Relaxed structures: In0.75Al0.25P0.9375Sb0.0625/CdS on In0.75Al0.25P0.9375Sb0.0625(110)

Each layer is strained to the substrate's lattice, and an alloy is one quasirandom cell.

Bulk CdS, strained in its (110) plane (CdS), relaxed in r2SCAN+rVV10:
{"group": "Imm2", "cell": {"a": 4.116, "b": 4.179, "c": 5.821}, "sites": [["Cd", "2a", 0, 0, 0.0017], ["S", "2b", 0, 0.5, 0.2483]]}

A superlattice of the two layers (8 Al, 32 Cd, 24 In, 30 P, 32 S and 2 Sb atoms), relaxed in r2SCAN:
128
Lattice="8.2321 0 0 0 11.642 0 0 0 33.1333" pbc="T T T"
P 2.178 4.5 0.948
P 6.168 10.244 0.919
P 6.054 4.496 1.04
In 4.117 0.032 1.131
In 8.224 0.046 1.119
In 0.011 5.8 1.058
Al 4.105 5.848 1.063
P 2.058 10.242 1.055
In 6.117 8.689 2.902
P 0.032 7.375 3.031
P 0.019 1.674 3.072
In 2.106 3.121 3.052
P 4.083 7.167 3.066
In 2.121 8.821 3.146
P 4.07 1.52 3.201
In 6.108 3.071 3.151
In 0.152 0.193 5.146
P 2.156 4.588 5.131
In 0.013 5.979 5.144
Sb 6.08 10.352 5.079
Al 3.957 0.195 5.172
P 6.068 4.624 5.179
Al 4.094 5.964 5.158
P 2.174 10.271 5.28
P 4.088 1.523 7.121
P 0.013 1.662 7.206
In 2.102 3.093 7.185
In 6.118 3.063 7.183
P 3.994 7.29 7.197
P 0.129 7.479 7.192
Al 2.109 8.823 7.208
In 6.133 8.717 7.267
In 0.021 0.095 9.218
In 4.093 0.08 9.229
P 2.178 4.562 9.235
P 6.06 4.583 9.234
In 0.034 5.931 9.212
Al 4.088 5.94 9.199
P 2.066 10.193 9.158
P 6.169 10.276 9.249
P 0.019 1.66 11.244
P 4.088 7.186 11.239
In 6.124 8.71 11.228
In 2.102 3.101 11.293
In 6.11 3.073 11.315
P 0.027 7.377 11.283
In 2.113 8.82 11.314
P 4.071 1.504 11.361
In 0.163 0.221 13.327
Al 4.093 5.966 13.31
Al 3.946 0.215 13.352
P 2.157 4.585 13.367
P 6.067 4.612 13.371
In 0.012 5.973 13.377
P 2.164 10.287 13.438
Sb 6.088 10.398 13.386
P 4.073 1.497 15.319
In 6.133 2.963 15.3
P 3.985 7.331 15.262
Al 2.095 8.796 15.342
P 0.022 1.609 15.431
In 2.084 3.035 15.374
P 0.146 7.432 15.439
In 6.159 8.643 15.477
Cd 4.091 5.867 17.323
S 2.082 10.007 17.301
Cd 0.013 11.603 17.338
Cd 4.122 11.612 17.32
S 6.163 4.333 17.445
Cd 0.031 5.838 17.39
S 2.076 4.306 17.546
S 6.175 10.087 17.556
S 0.001 1.288 19.53
S 4.125 1.293 19.507
Cd 6.18 2.79 19.491
S 4.121 7.145 19.538
Cd 2.061 8.609 19.484
Cd 2.061 2.755 19.566
S 0.002 7.148 19.58
Cd 6.177 8.612 19.626
S 2.064 4.217 21.634
S 6.174 4.211 21.601
Cd 0.002 5.688 21.646
Cd 4.119 5.7 21.626
S 2.062 10.047 21.581
Cd 0.007 11.534 21.644
Cd 4.114 11.537 21.623
S 6.175 10.069 21.681
S 0.003 1.32 23.738
S 4.115 1.316 23.723
Cd 2.062 2.797 23.73
Cd 6.172 2.799 23.712
S 0.005 7.136 23.725
S 4.113 7.123 23.734
Cd 2.063 8.621 23.688
Cd 6.171 8.601 23.74
S 2.061 4.23 25.816
S 6.171 4.225 25.813
Cd 0.001 5.702 25.816
S 2.06 10.039 25.8
S 6.172 10.054 25.81
Cd 0.004 11.526 25.832
Cd 4.112 11.529 25.819
Cd 4.116 5.715 25.853
S 0.001 1.307 27.933
S 4.114 1.306 27.922
Cd 2.06 2.786 27.894
Cd 6.171 2.788 27.905
S 0.004 7.145 27.897
Cd 2.063 8.625 27.908
Cd 6.169 8.606 27.878
S 4.112 7.129 27.968
S 2.062 4.233 29.968
S 6.17 4.229 29.992
Cd 0 5.691 29.971
S 2.062 10.029 30.024
S 6.17 10.05 29.951
Cd 0.004 11.52 30.037
Cd 4.111 11.522 30.023
Cd 4.115 5.701 30.078
S 0 7.172 32.047
S 4.119 1.367 32.098
S 8.224 1.4 32.094
Cd 2.071 2.904 32.142
Cd 6.174 8.692 32.087
Cd 6.153 2.935 32.195
Cd 2.059 8.696 32.202
S 4.121 7.111 32.258
